Relaxed structures: amorphous Ti72Nb28 oxide

A learned potential made each cell by melting and quenching, and DFT then relaxed it at 0 K.

A cell of the glass, with its volume free (Nb8O66Ti23), relaxed in r2SCAN+rVV10:
97
Lattice="10.4946 0 0 0 10.4946 0 0 0 10.4946" pbc="T T T"
Ti 7.642 10.413 0.267
O 1.369 9.989 0.384
O 4.761 4.656 0.619
O 10.294 3.835 0.736
O 7.735 4.739 1.233
Nb 7.807 6.584 1.285
O 2.268 5.361 1.378
O 3.743 10.119 1.425
O 5.924 6.792 1.487
O 6.185 0.103 1.601
Nb 1.402 3.044 1.577
Ti 1.5 6.96 1.65
Ti 4.758 1.522 1.737
O 3.274 2.8 1.667
Ti 4.297 5.997 1.74
Ti 10.346 10.142 1.748
O 0.034 8.297 1.782
O 8.501 0.138 1.941
O 0.697 1.383 1.877
O 3.155 7.791 1.872
Ti 9.265 4.22 2.202
O 5.931 2.667 2.389
O 9.393 6.106 2.488
O 8.004 8.106 2.626
O 8.643 2.673 2.886
Nb 7.057 9.696 3.114
O 0.655 3.839 3.16
O 5.363 8.781 3.325
Ti 3.497 9.537 3.32
O 4.096 0.932 3.403
O 4.352 5.298 3.386
O 1.109 6.912 3.536
Ti 9.899 7.778 3.659
O 9.779 9.712 3.701
O 1.803 9.924 3.665
Ti 7.128 2.877 3.831
O 7.449 4.697 4.044
O 6.919 0.907 4.085
O 3.441 7.83 4.68
O 0.314 1.693 4.947
O 2.769 2.786 4.938
Ti 3.87 4.413 4.886
O 5.256 2.954 5.014
O 8.756 7.224 5.012
O 7.021 9.285 5.104
Ti 0.531 10.397 5.092
Ti 4.102 1.59 5.179
Nb 0.711 3.575 5.232
O 2.066 5.156 5.193
Ti 5.423 8.182 5.22
Ti 1.946 7.066 5.338
O 4.195 10.106 5.312
O 9.716 4.573 5.388
O 6.301 6.722 5.369
Ti 7.935 5.579 5.546
O 0.406 8.225 5.492
O 8.038 2.377 5.597
Nb 7.72 0.625 5.901
O 9.374 10.216 6.264
O 4.43 5.199 6.363
O 1.864 10.287 6.36
Ti 9.275 8.213 6.816
O 7.053 4.638 6.883
O 1.101 3.328 7.096
O 4.847 8.452 7.067
O 6.458 0.718 7.216
O 3.985 1.307 7.23
O 2.321 7.164 7.188
Nb 3.536 9.982 7.22
O 9.071 6.39 7.281
O 7.539 8.578 7.642
Ti 5.537 4.883 7.763
O 10.318 8.646 8.193
O 5.288 3.246 8.617
O 0.237 1.31 8.719
O 9.284 3.862 8.724
O 6.154 6.37 8.73
Nb 6.054 8.212 8.705
O 2.324 9.683 8.733
Ti 5.554 1.38 8.766
Ti 0.492 3.14 8.765
O 3.533 5.008 8.834
Ti 2.441 6.458 8.84
O 0.829 5.424 8.931
Ti 9.528 5.628 8.866
O 4.781 9.992 9.046
Ti 0.424 10.088 9.202
O 4.044 7.613 9.63
O 7.118 1.239 9.681
O 1.958 3.113 10.031
Ti 3.834 3.555 10.076
O 8.775 6.71 10.182
O 4.5 1.744 10.317
O 1.694 7.543 10.277
O 6.928 8.749 10.321
O 9.469 10.083 10.4
Nb 3.105 9.082 10.472
